Relaxed point defects in KCuHfS3 (P21/m)

Each is one defect in a periodic cell, named by the atoms that it adds and removes. Nearby atoms may have rearranged, and its site needn't be the most stable one. Unless it was free, the lattice is the bulk crystal's, which may come from another functional.

Cu in place of one S atom (Cu9Hf8K8S23, charge -2, atomic moments summing to 0.6 μB), loosely relaxed in r2SCAN:
48
Lattice="-5.1662 0 -8.4766 8.4311 -7.4789 0.0445 -8.4311 -7.4789 -0.0445" pbc="T T T"
Hf -8.376 -6.513 -7.378
S -6.67 -12.15 -7.308
S -6.611 -8.412 -7.346
S 1.783 -8.422 -7.256
S -6.588 -4.672 -7.343
S -1.749 -12.171 -7.201
S -10.17 -8.387 -7.247
S -1.714 -8.44 -7.212
S -1.7 -4.665 -7.215
Hf 0.057 -10.389 -7.115
Hf -8.374 -10.19 -7.149
Hf 0.067 -6.576 -7.076
K -4.198 -14.022 -6.377
K -4.157 -2.806 -6.352
K -4.168 -10.28 -6.348
K -4.175 -6.544 -6.35
Cu -7.084 -8.451 -5.111
Cu -7.094 -4.654 -5.11
Cu 1.231 -8.437 -5.04
Cu 1.23 -4.662 -5.046
Cu -8.567 -6.552 -4.757
S -0.084 -10.36 -4.601
S -0.086 -6.552 -4.585
S -0.076 -2.74 -4.599
S -5.084 -12.152 -3.881
S -5.101 -8.384 -3.861
S -5.102 -4.693 -3.864
S 3.331 -8.434 -3.833
Cu -6.493 -6.545 -3.476
Cu -6.408 -10.3 -3.398
Cu 2.023 -6.545 -3.361
Cu 1.984 -10.285 -3.349
K -0.951 -8.439 -2.126
K -0.935 -4.661 -2.116
K -0.988 -12.117 -2.032
K -0.972 -0.979 -2.025
S -3.358 -6.537 -1.389
Hf -5.217 -4.739 -1.359
S -3.432 -10.263 -1.26
Hf 3.215 -8.513 -1.34
Hf -5.214 -8.277 -1.346
Hf 3.208 -4.632 -1.341
S -3.405 -2.819 -1.271
S 4.986 -6.554 -1.2
S -7.039 -6.535 -1.23
S 1.458 -10.291 -1.123
S 1.522 -6.545 -1.136
S 1.494 -2.8 -1.134

Cu in place of one Hf atom (Cu9Hf7K8S24, charge -3), loosely relaxed in r2SCAN:
48
Lattice="-5.1662 0 -8.4766 8.4311 -7.4789 0.0445 -8.4311 -7.4789 -0.0445" pbc="T T T"
S -6.654 -12.189 -7.354
S -10.217 -8.544 -7.272
S -6.592 -8.535 -7.331
S 1.78 -8.379 -7.308
S -6.574 -4.542 -7.336
S -1.779 -12.027 -7.223
S -1.722 -8.384 -7.236
S -1.725 -4.71 -7.24
Hf 0.085 -10.394 -7.08
Hf -8.352 -10.169 -7.126
Hf 0.065 -6.544 -7.077
Cu -8.356 -6.448 -7.039
K -4.053 -14.022 -6.358
K -4.19 -10.263 -6.354
K -4.311 -6.546 -6.374
K -4.176 -2.82 -6.339
Cu -7.178 -8.451 -5.103
Cu 1.273 -8.402 -5.084
Cu 1.265 -4.696 -5.085
Cu -7.162 -4.646 -5.102
S -0.062 -10.249 -4.588
S -0.077 -6.55 -4.593
S -8.458 -6.545 -4.646
S -0.068 -2.85 -4.588
S -5.069 -12.168 -3.892
S -5.065 -8.413 -3.841
S 3.364 -8.399 -3.843
S -5.055 -4.677 -3.838
Cu -6.4 -10.299 -3.439
Cu 2.039 -10.275 -3.393
Cu -6.465 -6.545 -3.409
Cu 2.017 -6.545 -3.389
K -0.983 -12.186 -2.22
K -0.978 -0.92 -2.221
K -1.034 -8.41 -2.087
K -1.037 -4.694 -2.09
Hf 3.191 -8.43 -1.352
Hf 3.19 -4.661 -1.356
S -3.443 -10.314 -1.284
Hf -5.186 -8.37 -1.341
Hf -5.188 -4.722 -1.343
S -3.444 -2.781 -1.283
S 1.476 -10.275 -1.178
S -6.96 -6.544 -1.165
S -3.46 -6.545 -1.166
S 1.468 -6.546 -1.171
S 4.971 -6.549 -1.24
S 1.476 -2.819 -1.18

Cu in place of one Hf atom (Cu9Hf7K8S24, charge -2, atomic moments summing to 0.9 μB), loosely relaxed in r2SCAN:
48
Lattice="-5.1662 0 -8.4766 8.4311 -7.4789 0.0445 -8.4311 -7.4789 -0.0445" pbc="T T T"
S -6.65 -12.179 -7.351
S -10.21 -8.509 -7.254
S -6.596 -8.506 -7.337
S 1.785 -8.39 -7.307
S -6.579 -4.574 -7.337
S -1.761 -12.077 -7.204
S -1.711 -8.402 -7.217
Cu -8.437 -6.48 -7.188
S -1.714 -4.695 -7.218
Hf 0.101 -10.375 -7.072
Hf -8.34 -10.185 -7.118
Hf 0.066 -6.544 -7.071
K -4.099 -14.023 -6.357
K -4.264 -6.55 -6.367
K -4.175 -10.268 -6.332
K -4.167 -2.822 -6.326
Cu -7.144 -8.432 -5.114
Cu 1.279 -8.405 -5.079
Cu 1.273 -4.688 -5.079
Cu -7.128 -4.637 -5.111
S -8.413 -6.533 -4.786
S -0.046 -10.259 -4.585
S -0.065 -6.549 -4.59
S -0.045 -2.828 -4.585
S -5.072 -12.165 -3.875
S -5.041 -8.401 -3.82
S 3.36 -8.402 -3.83
S -5.04 -4.683 -3.822
Cu -6.388 -10.28 -3.428
Cu 2.045 -10.283 -3.374
Cu -6.464 -6.546 -3.435
Cu 2.014 -6.545 -3.374
K -1.009 -12.185 -2.245
K -1.007 -0.92 -2.245
K -1.047 -8.408 -2.098
K -1.048 -4.694 -2.103
S -3.456 -10.307 -1.268
Hf -5.226 -8.403 -1.329
Hf 3.192 -8.423 -1.343
Hf -5.225 -4.696 -1.337
Hf 3.188 -4.672 -1.345
S -3.454 -2.79 -1.265
S 1.466 -10.275 -1.161
S -6.988 -6.545 -1.197
S 1.463 -6.548 -1.156
S 4.975 -6.548 -1.231
S 1.464 -2.821 -1.169
S -3.473 -6.544 -1.119

Hf in place of one S atom (Cu8Hf9K8S23, charge +2), loosely relaxed in r2SCAN:
48
Lattice="-5.1662 0 -8.4766 8.4311 -7.4789 0.0445 -8.4311 -7.4789 -0.0445" pbc="T T T"
Hf -7.829 -6.545 -7.676
S -6.422 -8.53 -7.408
S -6.432 -4.554 -7.386
S -6.641 -12.149 -7.273
S -1.674 -8.454 -7.156
S 1.786 -8.421 -7.226
S -9.978 -8.23 -7.186
S -1.672 -4.628 -7.156
S -1.548 -12.357 -7.121
Hf -8.296 -10.295 -7.111
Hf 0.126 -10.274 -7.061
Hf 0.05 -6.542 -7.03
K -4.351 -14.026 -6.412
K -4.029 -10.335 -6.202
K -4.025 -6.54 -6.202
K -4.042 -2.749 -6.21
Hf -9.277 -6.565 -5.393
Cu -7.136 -8.229 -5.208
Cu -7.176 -4.851 -5.184
Cu 1.252 -8.463 -5.003
Cu 1.264 -4.637 -5.004
S -0.061 -10.482 -4.597
S -0.055 -6.545 -4.565
S -0.046 -2.582 -4.602
S -5.179 -8.389 -3.875
S -5.195 -4.697 -3.873
S -5.111 -12.145 -3.827
S 3.314 -8.421 -3.781
Cu -6.717 -6.547 -3.525
Cu -6.458 -10.282 -3.385
Cu 1.972 -10.286 -3.33
Cu 2.004 -6.544 -3.309
K -0.972 -8.489 -2.25
K -0.975 -4.611 -2.255
K -1.003 -12.107 -1.937
K -1.005 -1.003 -1.92
S -3.441 -6.545 -1.559
Hf -5.251 -8.417 -1.472
Hf -5.258 -4.681 -1.467
Hf 3.175 -8.419 -1.308
Hf 3.179 -4.679 -1.309
S -3.479 -10.245 -1.211
S -6.965 -6.553 -1.211
S 4.969 -6.55 -1.178
S -3.48 -2.854 -1.205
S 1.488 -10.312 -1.072
S 1.476 -6.546 -1.077
S 1.494 -2.783 -1.08

Hf in place of one S atom (Cu8Hf9K8S23, charge +4), loosely relaxed in r2SCAN:
48
Lattice="-5.1662 0 -8.4766 8.4311 -7.4789 0.0445 -8.4311 -7.4789 -0.0445" pbc="T T T"
Hf -3.841 -5.552 -8.393
S -2.669 -7.618 -7.565
S -6.255 -4.902 -7.484
S -6.753 -12.232 -7.42
S -6.561 -8.473 -7.407
S 1.659 -8.418 -7.41
S -1.783 -4.591 -7.403
S -1.511 -12.178 -7.291
S -10.126 -8.442 -7.323
Hf 0.449 -10.57 -7.204
Hf -8.279 -10.248 -7.201
Hf -8.342 -6.711 -7.201
Hf -0.017 -6.537 -7.174
K -4.161 -13.987 -6.389
K -4.083 -10.292 -6.339
K -3.972 -2.55 -5.858
Cu -7.203 -8.465 -5.205
Cu 1.01 -8.464 -5.234
Cu -6.97 -4.821 -5.231
Cu 1.102 -4.739 -5.161
S -0.002 -10.466 -4.819
S -8.429 -6.562 -4.763
K -3.182 -6.778 -4.67
S -0.194 -6.593 -4.721
S -0.157 -2.826 -4.721
S -5.309 -12.263 -4.025
S -5.113 -4.638 -3.855
S -5.328 -8.606 -3.848
S 2.856 -8.202 -3.745
Cu -6.635 -10.436 -3.387
Cu 1.909 -10.312 -3.375
Cu -6.441 -6.591 -3.429
Cu 1.904 -6.341 -2.59
K -1.307 -4.587 -2.498
K -0.947 -12.215 -2.267
K -0.829 -8.455 -2.184
K -1.014 -0.93 -2.248
Hf 3.652 -4.519 -1.678
S -3.298 -10.138 -1.4
Hf 3.136 -8.508 -1.393
Hf -5.259 -8.401 -1.423
S -3.466 -6.614 -1.366
Hf -5.308 -4.727 -1.398
S 4.959 -6.612 -1.316
S -6.983 -6.597 -1.189
S -3.518 -2.75 -1.239
S 1.439 -10.361 -1.107
S 1.473 -3.181 -1.07

Hf in place of one S atom (Cu8Hf9K8S23, charge +6), loosely relaxed in r2SCAN:
48
Lattice="-5.1662 0 -8.4766 8.4311 -7.4789 0.0445 -8.4311 -7.4789 -0.0445" pbc="T T T"
S -6.819 -12.09 -7.31
S 1.627 -8.473 -7.281
S -6.784 -8.402 -7.263
S -1.69 -8.324 -7.341
S -1.702 -4.773 -7.339
S -6.786 -4.693 -7.259
Hf -8.404 -6.545 -7.183
K -4.699 -14.012 -6.96
Hf -0.035 -10.308 -6.977
Hf -8.488 -10.246 -7.035
S -10.387 -8.26 -6.982
S -1.965 -12.324 -6.903
Hf 0.065 -6.552 -6.768
K -4.226 -6.552 -6.389
K -4.194 -2.928 -6.253
K -4.193 -10.197 -6.19
Cu -7.272 -8.385 -5.074
Cu -7.266 -4.695 -5.064
Cu 1.345 -8.513 -5.009
Cu 1.153 -4.551 -5.03
Hf -2.551 -14.004 -4.909
S -0.095 -10.231 -4.509
S -8.65 -6.542 -4.458
S -0.162 -2.812 -4.504
S 0.373 -6.553 -4.4
S -5.211 -8.411 -3.823
S 4.237 -8.277 -3.771
S -5.189 -4.704 -3.839
S -4.044 -12.363 -3.714
Cu 2.7 -6.535 -3.549
Cu -6.5 -6.551 -3.432
Cu 1.807 -10.496 -3.308
Cu -6.712 -10.023 -3.321
K -1.042 -8.321 -2.109
K -1.059 -4.776 -2.124
K -1.114 -11.956 -1.975
K -1.139 -1.103 -1.969
Hf 3.206 -8.64 -1.38
Hf -5.374 -8.359 -1.377
S 1.895 -6.541 -1.385
Hf -5.36 -4.732 -1.409
Hf 3.203 -4.452 -1.351
S -7.103 -6.537 -1.267
S -3.585 -6.546 -1.178
S 1.432 -10.24 -1.114
S -3.544 -10.085 -1.128
S -3.538 -2.999 -1.125
S 1.413 -2.852 -1.089

Hf in place of one S atom (Cu8Hf9K8S23, charge -2), loosely relaxed in r2SCAN:
48
Lattice="-5.1662 0 -8.4766 8.4311 -7.4789 0.0445 -8.4311 -7.4789 -0.0445" pbc="T T T"
Hf -3.514 -6.492 -8.204
S -6.687 -12.202 -7.374
S -6.636 -8.48 -7.428
S -10.117 -8.406 -7.365
S -6.473 -4.8 -7.446
S -1.651 -12.148 -7.321
Hf -8.494 -10.483 -7.266
S 1.75 -8.359 -7.334
S -1.985 -8.314 -7.295
S -1.943 -4.724 -7.277
Hf -0.133 -9.987 -7.23
Hf -8.259 -6.549 -7.246
Hf -0.102 -6.548 -7.174
K -4.191 -14.012 -6.402
K -4.282 -10.35 -6.387
K -4.28 -2.732 -6.391
Cu -7.175 -4.683 -5.267
Cu -7.222 -8.424 -5.224
Cu 1.166 -8.398 -5.115
Cu 1.159 -4.687 -5.113
S -8.497 -6.54 -4.767
S -0.108 -10.314 -4.724
K -3.09 -6.562 -4.684
S -0.159 -2.797 -4.699
S -0.127 -6.545 -4.595
S -5.302 -12.269 -3.922
S -5.191 -8.495 -3.943
S 3.139 -8.289 -3.875
S -5.163 -4.598 -3.946
Cu -6.424 -6.538 -3.51
Cu -6.527 -10.326 -3.446
Cu 1.948 -10.25 -3.413
Cu 1.73 -6.537 -2.813
K -0.945 -12.152 -2.21
K -0.942 -0.93 -2.209
K -0.935 -8.513 -2.129
K -0.95 -4.584 -2.129
Hf -5.256 -8.477 -1.451
Hf -5.238 -4.619 -1.452
S -3.428 -10.308 -1.363
Hf 3.264 -8.325 -1.406
S -3.432 -6.548 -1.4
Hf 3.273 -4.769 -1.408
S -6.929 -6.534 -1.274
S 5.125 -6.544 -1.315
S -3.415 -2.768 -1.35
S 1.482 -10.299 -1.17
S 1.471 -2.789 -1.157

Hf in place of one S atom (Cu8Hf9K8S23, charge -4), loosely relaxed in r2SCAN:
48
Lattice="-5.1662 0 -8.4766 8.4311 -7.4789 0.0445 -8.4311 -7.4789 -0.0445" pbc="T T T"
S -6.317 -8.524 -7.482
Hf -7.974 -6.535 -7.468
S -6.307 -4.56 -7.492
S -1.697 -12.306 -7.191
S -6.685 -12.138 -7.242
S -1.674 -8.498 -7.159
S 1.758 -8.443 -7.197
S -10.132 -8.248 -7.208
S -1.666 -4.611 -7.161
Hf 0.141 -10.597 -7.073
Hf -8.292 -9.964 -7.105
Hf 0.045 -6.566 -7.059
K -4.382 -14.025 -6.458
K -4.082 -10.33 -6.257
K -4.103 -6.552 -6.265
K -4.065 -2.766 -6.258
Cu -7.317 -8.092 -5.292
Hf -9.373 -6.501 -5.342
Cu -7.248 -4.973 -5.286
Cu 1.217 -8.421 -4.978
Cu 1.226 -4.684 -4.97
S -0.079 -10.434 -4.561
S -0.031 -2.675 -4.558
S -0.101 -6.554 -4.548
S -5.146 -8.402 -3.861
S -5.157 -4.684 -3.879
S -5.053 -12.165 -3.828
S 3.327 -8.431 -3.788
Cu -6.71 -6.548 -3.541
Cu -6.399 -10.318 -3.398
Cu 1.973 -10.294 -3.358
Cu 2.051 -6.538 -3.303
K -0.934 -8.46 -2.166
K -0.92 -4.626 -2.168
K -0.983 -12.144 -1.926
K -0.964 -0.964 -1.942
S -3.31 -6.534 -1.506
Hf -5.153 -8.227 -1.392
Hf -5.154 -4.809 -1.415
Hf 3.205 -8.57 -1.276
S -7.038 -6.536 -1.266
Hf 3.215 -4.57 -1.271
S -3.414 -10.25 -1.209
S 4.957 -6.558 -1.154
S -3.405 -2.828 -1.228
S 1.463 -10.329 -1.099
S 1.553 -6.541 -1.086
S 1.507 -2.763 -1.116

Hf in place of one S atom (Cu8Hf9K8S23, charge +3, atomic moments summing to 0.7 μB), loosely relaxed in r2SCAN:
48
Lattice="-5.1662 0 -8.4766 8.4311 -7.4789 0.0445 -8.4311 -7.4789 -0.0445" pbc="T T T"
Hf -3.794 -5.611 -8.461
S -2.592 -7.645 -7.548
S -6.271 -4.876 -7.495
S -6.734 -12.223 -7.411
S -6.565 -8.47 -7.403
S 1.657 -8.413 -7.407
S -1.526 -12.176 -7.291
S -10.125 -8.427 -7.312
S -1.769 -4.572 -7.334
Hf 0.436 -10.563 -7.211
Hf -8.298 -10.262 -7.199
Hf -8.327 -6.7 -7.206
Hf -0.027 -6.519 -7.169
K -4.172 -13.996 -6.381
K -4.098 -10.289 -6.342
K -3.996 -2.59 -5.938
Cu -7.198 -8.46 -5.201
Cu 1.025 -8.458 -5.227
Cu -6.974 -4.815 -5.243
Cu 1.123 -4.742 -5.146
S -0.005 -10.457 -4.819
S -8.434 -6.558 -4.762
K -3.176 -6.746 -4.683
S -0.185 -6.592 -4.707
S -0.14 -2.822 -4.706
S -5.297 -12.275 -3.997
S -5.116 -4.637 -3.861
S -5.31 -8.587 -3.85
S 2.928 -8.223 -3.798
Cu -6.614 -10.429 -3.384
Cu 1.926 -10.293 -3.394
Cu -6.443 -6.585 -3.427
Cu 1.822 -6.396 -2.648
K -1.281 -4.584 -2.468
K -0.962 -12.209 -2.264
K -0.853 -8.451 -2.163
K -0.999 -0.941 -2.234
Hf 3.567 -4.569 -1.608
S -3.328 -10.157 -1.382
Hf 3.128 -8.473 -1.424
Hf -5.279 -8.439 -1.417
S -3.478 -6.613 -1.362
Hf -5.309 -4.725 -1.401
S 4.974 -6.621 -1.31
S -6.986 -6.595 -1.19
S -3.525 -2.75 -1.242
S 1.439 -10.351 -1.131
S 1.462 -3.113 -1.058

Hf in place of one S atom (Cu8Hf9K8S23, charge +1, atomic moments summing to 0.8 μB), loosely relaxed in r2SCAN:
48
Lattice="-5.1662 0 -8.4766 8.4311 -7.4789 0.0445 -8.4311 -7.4789 -0.0445" pbc="T T T"
Hf -7.869 -6.544 -7.565
S -6.414 -8.558 -7.421
S -6.42 -4.526 -7.423
S -6.644 -12.156 -7.271
S -1.676 -8.453 -7.168
S 1.782 -8.416 -7.224
S -9.995 -8.24 -7.192
S -1.673 -4.632 -7.168
S -1.568 -12.344 -7.139
Hf -8.293 -10.265 -7.11
Hf 0.131 -10.31 -7.065
Hf 0.047 -6.545 -7.031
K -4.332 -14.027 -6.424
K -4.032 -10.336 -6.212
K -4.05 -6.54 -6.217
K -4.048 -2.751 -6.22
Hf -9.269 -6.569 -5.313
Cu -7.144 -8.239 -5.228
Cu -7.174 -4.853 -5.228
Cu 1.243 -8.46 -5.005
Cu 1.254 -4.636 -5.005
S -0.061 -10.458 -4.6
S -0.067 -6.545 -4.563
S -0.054 -2.615 -4.602
S -5.175 -8.39 -3.871
S -5.19 -4.692 -3.872
S -5.112 -12.148 -3.834
S 3.31 -8.415 -3.79
Cu -6.703 -6.543 -3.539
Cu -6.451 -10.279 -3.386
Cu 1.978 -10.287 -3.336
Cu 1.998 -6.542 -3.316
K -0.978 -8.476 -2.223
K -0.979 -4.617 -2.23
K -0.993 -12.105 -1.938
K -0.992 -1.003 -1.914
S -3.426 -6.542 -1.516
Hf -5.222 -8.397 -1.446
Hf -5.23 -4.7 -1.449
Hf 3.171 -8.422 -1.314
Hf 3.176 -4.674 -1.314
S -3.472 -10.258 -1.223
S -6.968 -6.552 -1.226
S 4.97 -6.549 -1.178
S -3.478 -2.839 -1.223
S 1.493 -10.313 -1.083
S 1.47 -6.544 -1.086
S 1.499 -2.781 -1.089

Hf in place of one S atom (Cu8Hf9K8S23, charge -1, atomic moments summing to 0.7 μB), loosely relaxed in r2SCAN:
48
Lattice="-5.1662 0 -8.4766 8.4311 -7.4789 0.0445 -8.4311 -7.4789 -0.0445" pbc="T T T"
Hf -3.657 -6.364 -8.206
S -6.717 -12.224 -7.357
S -6.677 -8.677 -7.411
S -10.117 -8.387 -7.354
S -5.912 -5.379 -7.449
S -1.486 -12.146 -7.327
S 1.686 -8.32 -7.341
S -2.145 -8.2 -7.335
Hf -8.213 -6.692 -7.269
S -2.001 -4.677 -7.284
Hf -8.478 -10.468 -7.199
Hf -0.305 -9.8 -7.213
Hf -0.141 -6.521 -7.136
K -4.194 -13.997 -6.426
K -4.26 -10.385 -6.379
K -4.347 -2.698 -6.413
Cu -6.952 -4.787 -5.412
Cu -7.246 -8.493 -5.205
Cu 1.11 -8.358 -5.114
Cu 1.126 -4.694 -5.097
S 0.057 -10.431 -4.816
S -8.395 -6.529 -4.804
K -3.126 -6.557 -4.699
S -0.218 -2.825 -4.663
S -0.172 -6.532 -4.568
S -5.207 -8.497 -3.956
S -5.323 -12.244 -3.934
S 3.078 -8.219 -3.86
S -5.096 -4.553 -3.906
Cu -6.374 -6.511 -3.499
Cu -6.569 -10.314 -3.45
Cu 1.988 -10.221 -3.411
Cu 1.733 -6.474 -2.73
K -0.972 -12.168 -2.244
K -0.992 -0.858 -2.206
K -0.918 -8.524 -2.141
K -0.982 -4.554 -2.092
Hf -5.245 -8.442 -1.473
Hf 3.223 -4.645 -1.457
S -3.448 -10.292 -1.352
Hf 3.214 -8.392 -1.429
S -3.391 -6.558 -1.399
Hf -5.219 -4.634 -1.429
S -6.915 -6.502 -1.268
S 4.986 -6.498 -1.274
S -3.412 -2.715 -1.292
S 1.475 -10.327 -1.173
S 1.446 -2.716 -1.166

Hf in place of one S atom (Cu8Hf9K8S23, charge -3, atomic moments summing to 0.6 μB), loosely relaxed in r2SCAN:
48
Lattice="-5.1662 0 -8.4766 8.4311 -7.4789 0.0445 -8.4311 -7.4789 -0.0445" pbc="T T T"
Hf -7.969 -6.538 -7.471
S -6.334 -4.542 -7.466
S -6.34 -8.546 -7.443
S -6.681 -12.137 -7.259
S -1.695 -12.304 -7.174
S -1.674 -8.479 -7.168
S 1.756 -8.447 -7.214
S -10.118 -8.271 -7.201
S -1.67 -4.626 -7.17
Hf 0.124 -10.55 -7.066
Hf -8.299 -10.038 -7.106
Hf 0.048 -6.563 -7.056
K -4.382 -14.028 -6.446
K -4.07 -10.336 -6.253
K -4.115 -6.546 -6.269
K -4.069 -2.764 -6.256
Hf -9.378 -6.523 -5.351
Cu -7.266 -8.127 -5.261
Cu -7.248 -4.946 -5.266
Cu 1.225 -8.432 -4.995
Cu 1.227 -4.666 -4.992
S -0.071 -10.425 -4.568
S -0.096 -6.553 -4.551
S -0.04 -2.662 -4.569
S -5.154 -8.394 -3.866
S -5.168 -4.685 -3.879
S -5.08 -12.161 -3.83
S 3.321 -8.418 -3.786
Cu -6.683 -6.543 -3.525
Cu -6.415 -10.299 -3.392
Cu 1.978 -10.288 -3.349
Cu 2.024 -6.539 -3.301
K -0.93 -8.468 -2.153
K -0.921 -4.623 -2.167
K -0.973 -12.137 -1.953
K -0.958 -0.962 -1.949
S -3.313 -6.538 -1.516
Hf -5.154 -8.245 -1.405
Hf -5.153 -4.809 -1.421
Hf 3.206 -8.515 -1.283
Hf 3.206 -4.604 -1.279
S -3.421 -10.249 -1.222
S 4.974 -6.551 -1.171
S -7.01 -6.538 -1.246
S -3.414 -2.837 -1.235
S 1.497 -10.321 -1.098
S 1.528 -6.542 -1.082
S 1.522 -2.768 -1.109

Hf in place of one K atom (Cu8Hf9K7S24, charge +3), loosely relaxed in r2SCAN:
48
Lattice="-5.1662 0 -8.4766 8.4311 -7.4789 0.0445 -8.4311 -7.4789 -0.0445" pbc="T T T"
S -6.565 -8.43 -7.388
Hf -0.062 -6.55 -7.382
S -6.568 -4.657 -7.39
S -6.505 -12.254 -7.316
S -10.103 -8.368 -7.286
S 1.917 -8.321 -7.27
S -1.67 -12.201 -7.241
Hf -8.368 -10.11 -7.187
S -1.653 -8.421 -7.206
S -1.645 -4.666 -7.206
Hf 0.061 -10.452 -7.139
Hf -8.282 -6.544 -7.136
K -4.041 -10.332 -6.304
K -4.127 -6.54 -6.253
K -4.038 -2.753 -6.298
Hf 2.669 -6.54 -5.62
Cu -7.093 -8.401 -5.158
Cu -7.085 -4.69 -5.159
Cu 1.211 -8.726 -5.103
Cu 1.212 -4.36 -5.103
S 0.295 -6.541 -4.763
S -8.413 -6.546 -4.687
S -0.117 -2.696 -4.65
S -0.115 -10.394 -4.648
S -5.149 -12.241 -3.927
S -5.054 -8.441 -3.904
S 3.278 -8.328 -3.884
S -5.046 -4.649 -3.905
Cu 2.02 -10.338 -3.372
Cu -6.421 -10.228 -3.41
Cu -6.375 -6.543 -3.434
Cu 1.971 -6.546 -3.078
K -0.952 -12.199 -2.201
K -1.01 -8.436 -2.195
K -1.009 -4.659 -2.196
K -0.949 -0.898 -2.194
Hf -5.193 -8.367 -1.439
Hf -5.192 -4.725 -1.439
S -3.421 -10.325 -1.29
Hf 3.174 -8.492 -1.283
S -3.399 -6.546 -1.308
S 4.98 -6.547 -1.341
Hf 3.177 -4.6 -1.281
S -3.424 -2.765 -1.289
S 1.496 -10.297 -1.159
S -6.9 -6.546 -1.198
S 1.501 -2.794 -1.149
S 1.499 -6.545 -0.967

Hf in place of one K atom (Cu8Hf9K7S24, charge +2, atomic moments summing to 0.7 μB), loosely relaxed in r2SCAN:
48
Lattice="-5.1662 0 -8.4766 8.4311 -7.4789 0.0445 -8.4311 -7.4789 -0.0445" pbc="T T T"
S -6.574 -8.422 -7.389
S -6.575 -4.668 -7.391
S -6.52 -12.157 -7.325
S -1.672 -12.197 -7.256
S -10.103 -8.369 -7.302
S 1.908 -8.412 -7.281
Hf 0.067 -6.548 -7.262
Hf -8.369 -10.148 -7.183
S -1.654 -8.424 -7.216
S -1.652 -4.666 -7.217
Hf 0.063 -10.419 -7.138
Hf -8.29 -6.544 -7.148
K -4.042 -10.335 -6.323
K -4.119 -6.541 -6.272
K -4.039 -2.75 -6.319
Hf 2.6 -6.541 -5.672
Cu -7.095 -8.404 -5.161
Cu -7.088 -4.688 -5.162
Cu 1.189 -8.727 -5.095
Cu 1.186 -4.364 -5.092
S -8.417 -6.546 -4.693
S 0.241 -6.545 -4.697
S -0.13 -10.404 -4.646
S -0.133 -2.687 -4.646
S -5.165 -12.24 -3.942
S -5.045 -8.437 -3.913
S 3.265 -8.327 -3.899
S -5.041 -4.653 -3.912
Cu 2.036 -10.334 -3.377
Cu -6.404 -10.231 -3.417
Cu -6.373 -6.544 -3.443
Cu 1.984 -6.544 -3.076
K -0.955 -12.201 -2.189
K -0.997 -8.44 -2.176
K -0.998 -4.655 -2.179
K -0.955 -0.893 -2.184
Hf -5.196 -8.376 -1.442
Hf -5.195 -4.716 -1.442
S -3.423 -10.323 -1.3
Hf 3.203 -8.456 -1.265
S -3.398 -6.546 -1.319
S 4.994 -6.546 -1.308
Hf 3.204 -4.635 -1.266
S -3.423 -2.767 -1.299
S 1.51 -10.295 -1.169
S -6.903 -6.544 -1.21
S 1.512 -2.795 -1.162
S 1.498 -6.545 -0.965

Hf in place of one Cu atom (Cu7Hf9K8S24, charge +3), relaxed in r2SCAN:
48
Lattice="-5.1662 0 -8.4766 8.4311 -7.4789 0.0445 -8.4311 -7.4789 -0.0445" pbc="T T T"
S -6.619 -12.13 -7.382
S -6.62 -8.401 -7.361
S -6.622 -4.684 -7.366
S -10.13 -8.414 -7.271
S 1.811 -8.436 -7.338
Hf 0.176 -6.542 -7.267
S -1.7 -12.148 -7.226
Hf 0.1 -10.366 -7.082
Hf -8.331 -10.195 -7.127
S -1.688 -8.383 -7.136
Hf -8.36 -6.541 -7.124
S -1.685 -4.702 -7.137
K -4.075 -14.017 -6.44
K -4.12 -10.248 -6.302
K -4.123 -2.828 -6.31
K -4.171 -6.536 -6.235
Cu 1.239 -8.541 -5.142
Cu -7.163 -8.4 -5.135
Cu -7.158 -4.687 -5.139
Cu 1.237 -4.548 -5.142
S -8.496 -6.543 -4.669
S -0.011 -6.543 -4.664
S -0.094 -10.309 -4.626
S -0.095 -2.781 -4.626
S -5.137 -8.429 -3.863
S -5.136 -4.655 -3.862
S -5.123 -12.075 -3.849
S 3.308 -8.491 -3.808
Cu -6.518 -10.228 -3.374
Cu -6.461 -6.543 -3.421
Hf 2.034 -6.544 -3.42
Cu 1.914 -10.334 -3.333
K -1.038 -12.176 -2.215
K -1.092 -8.451 -2.151
K -1.096 -4.642 -2.157
K -1.038 -0.919 -2.214
Hf -5.281 -8.348 -1.408
Hf -5.282 -4.74 -1.407
S -3.446 -10.249 -1.292
S -3.481 -6.544 -1.282
S 4.917 -6.544 -1.264
S -3.45 -2.837 -1.29
S -7.012 -6.544 -1.194
S 1.451 -10.295 -1.093
Hf 3.271 -8.617 -1.092
S 1.487 -6.545 -1.116
Hf 3.276 -4.468 -1.094
S 1.454 -2.793 -1.09

Hf in place of one Cu atom (Cu7Hf9K8S24, charge +2, atomic moments summing to 0.7 μB), loosely relaxed in r2SCAN:
48
Lattice="-5.1662 0 -8.4766 8.4311 -7.4789 0.0445 -8.4311 -7.4789 -0.0445" pbc="T T T"
S -6.626 -12.14 -7.374
S -6.623 -8.403 -7.356
S -6.628 -4.686 -7.361
S -10.134 -8.413 -7.261
S 1.809 -8.431 -7.345
Hf 0.136 -6.554 -7.255
S -1.709 -12.154 -7.217
S -1.679 -8.39 -7.151
Hf 0.078 -10.339 -7.106
Hf -8.341 -10.22 -7.132
Hf -8.353 -6.539 -7.121
S -1.679 -4.694 -7.128
K -4.097 -14.021 -6.451
K -4.121 -10.245 -6.317
K -4.155 -6.543 -6.255
K -4.133 -2.842 -6.337
Cu 1.259 -8.542 -5.141
Cu -7.162 -8.404 -5.131
Cu -7.159 -4.688 -5.137
Cu 1.25 -4.559 -5.124
S -8.497 -6.546 -4.665
S -0.085 -10.307 -4.625
S 0.022 -6.555 -4.627
S -0.089 -2.787 -4.617
S -5.124 -8.424 -3.861
S -5.123 -4.665 -3.866
S -5.094 -12.074 -3.84
S 3.381 -8.522 -3.841
Cu -6.509 -10.231 -3.379
Hf 2.089 -6.576 -3.378
Cu -6.453 -6.543 -3.417
Cu 1.933 -10.327 -3.348
K -1.051 -12.169 -2.217
K -1.063 -0.922 -2.217
K -1.082 -8.451 -2.143
K -1.088 -4.639 -2.142
Hf -5.27 -8.358 -1.4
Hf -5.264 -4.71 -1.405
S -3.463 -10.248 -1.27
S -3.477 -6.543 -1.275
S 4.915 -6.53 -1.265
S -3.467 -2.831 -1.274
Hf 3.185 -8.553 -1.187
S -7 -6.539 -1.193
S 1.426 -10.308 -1.116
Hf 3.21 -4.494 -1.13
S 1.43 -2.767 -1.101
S 1.497 -6.508 -1.037
